Relaxed structures from a DFT study of Ru at the Σ3 (111)[1-10] symmetric tilt grain boundary in bcc Mo

They can include metastable forms and reference structures, such as a clean host or a free molecule. Learned potentials proposed many of the starting structures, and made any amorphous part.

A bicrystal and its third vector (Mo119Ru), relaxed in r2SCAN:
120
Lattice="8.9117 0 -0.0038 4.4559 7.7178 0.0023 -0.0118 0.0151 27.8026" pbc="T T T"
Mo 3.346 1.93 0.005
Mo 7.802 1.93 0.005
Mo 5.574 5.788 0.005
Mo 10.03 5.788 0.005
Mo 1.099 0.667 1.228
Mo 5.555 0.668 1.229
Mo 3.328 4.526 1.229
Mo 7.783 4.526 1.229
Mo 5.556 3.238 1.916
Mo 10.012 3.237 1.916
Mo 7.783 7.098 1.916
Mo 12.241 7.098 1.916
Mo 3.326 1.954 2.868
Mo 7.784 1.954 2.868
Mo 5.555 5.814 2.868
Mo 10.011 5.813 2.866
Mo 1.1 0.667 3.793
Mo 5.556 0.667 3.791
Mo 3.329 4.525 3.791
Mo 7.783 4.525 3.791
Mo 5.555 3.24 4.691
Mo 10.011 3.242 4.692
Mo 7.785 7.099 4.692
Mo 12.237 7.099 4.692
Mo 3.325 1.953 5.584
Mo 7.785 1.953 5.584
Mo 5.555 5.815 5.584
Mo 10.011 5.813 5.584
Mo 1.1 0.667 6.51
Mo 5.555 0.666 6.514
Mo 3.326 4.527 6.514
Mo 7.785 4.527 6.514
Mo 5.555 3.24 7.399
Mo 10.011 3.24 7.418
Mo 7.783 7.099 7.417
Mo 12.24 7.099 7.417
Mo 3.317 1.948 8.347
Mo 7.794 1.948 8.347
Mo 5.555 5.824 8.347
Mo 10.011 5.813 8.347
Mo 5.555 0.677 9.239
Mo 3.336 4.521 9.238
Mo 7.775 4.522 9.238
Mo 1.1 0.667 9.256
Mo 5.556 3.24 10.06
Mo 10.012 3.249 10.144
Mo 7.792 7.094 10.144
Mo 12.232 7.093 10.144
Mo 10.012 5.813 11.05
Mo 3.352 1.968 11.079
Mo 7.76 1.967 11.078
Mo 5.556 5.784 11.079
Mo 1.1 0.667 12.027
Mo 5.556 0.663 12.066
Mo 3.326 4.527 12.068
Mo 7.787 4.528 12.066
Ru 5.557 3.239 12.544
Mo 10.012 3.239 12.681
Mo 7.783 7.099 12.68
Mo 12.241 7.099 12.68
Mo 3.327 1.941 13.933
Mo 7.799 1.94 13.932
Mo 5.562 5.813 13.933
Mo 10.019 5.804 13.937
Mo 5.568 3.225 14.981
Mo 10.026 3.219 15.112
Mo 7.793 7.084 15.111
Mo 12.257 7.083 15.112
Mo 1.113 0.651 15.844
Mo 5.569 0.671 15.821
Mo 3.358 4.5 15.825
Mo 7.78 4.5 15.823
Mo 3.354 1.944 16.746
Mo 7.784 1.944 16.745
Mo 5.57 5.781 16.746
Mo 10.025 5.796 16.756
Mo 5.569 3.223 17.66
Mo 10.025 3.225 17.686
Mo 7.798 7.082 17.686
Mo 12.251 7.082 17.686
Mo 1.113 0.65 18.57
Mo 5.57 0.653 18.573
Mo 3.344 4.508 18.573
Mo 7.795 4.508 18.573
Mo 3.341 1.936 19.47
Mo 7.797 1.936 19.47
Mo 5.569 5.796 19.47
Mo 10.025 5.796 19.475
Mo 5.569 3.223 20.391
Mo 10.025 3.222 20.399
Mo 7.796 7.082 20.399
Mo 12.254 7.082 20.399
Mo 1.113 0.65 21.306
Mo 5.569 0.652 21.304
Mo 3.343 4.508 21.304
Mo 7.796 4.508 21.304
Mo 3.342 1.937 22.231
Mo 7.797 1.937 22.231
Mo 5.57 5.794 22.231
Mo 10.025 5.795 22.232
Mo 5.57 3.222 23.132
Mo 10.025 3.223 23.131
Mo 7.798 7.081 23.131
Mo 12.253 7.081 23.131
Mo 1.113 0.651 24.019
Mo 5.569 0.651 24.02
Mo 3.34 4.51 24.02
Mo 7.797 4.51 24.02
Mo 3.341 1.935 24.951
Mo 7.798 1.936 24.951
Mo 5.569 5.796 24.951
Mo 10.025 5.795 24.95
Mo 5.568 3.224 25.887
Mo 10.024 3.224 25.889
Mo 7.796 7.083 25.889
Mo 12.252 7.083 25.889
Mo 1.113 0.65 26.591
Mo 5.569 0.649 26.591
Mo 3.341 4.508 26.591
Mo 7.797 4.508 26.59

A bicrystal and its third vector (Mo29Ru), relaxed in r2SCAN:
30
Lattice="4.4559 0 -0.0042 2.2279 3.8589 0.0002 -0.026 0.0167 27.703" pbc="T T T"
Mo 3.345 1.927 0
Mo 1.09 0.658 1.223
Mo 5.547 3.23 1.916
Mo 3.318 1.945 2.863
Mo 1.091 0.658 3.781
Mo 5.546 3.231 4.69
Mo 3.318 1.945 5.585
Mo 1.091 0.659 6.512
Mo 5.547 3.231 7.407
Mo 3.319 1.945 8.35
Mo 1.091 0.658 9.22
Mo 5.546 3.231 10.086
Mo 3.32 1.944 11.069
Mo 1.094 0.657 12.506
Ru 5.549 3.23 12.488
Mo 3.321 1.944 13.888
Mo 5.549 3.23 14.891
Mo 1.093 0.657 15.748
Mo 3.32 1.944 16.632
Mo 5.548 3.23 17.569
Mo 1.092 0.657 18.462
Mo 3.32 1.943 19.369
Mo 5.548 3.229 20.277
Mo 1.092 0.657 21.198
Mo 3.321 1.943 22.114
Mo 5.549 3.229 23.027
Mo 1.091 0.658 23.906
Mo 3.321 1.943 24.846
Mo 5.547 3.231 25.765
Mo 1.093 0.657 26.482
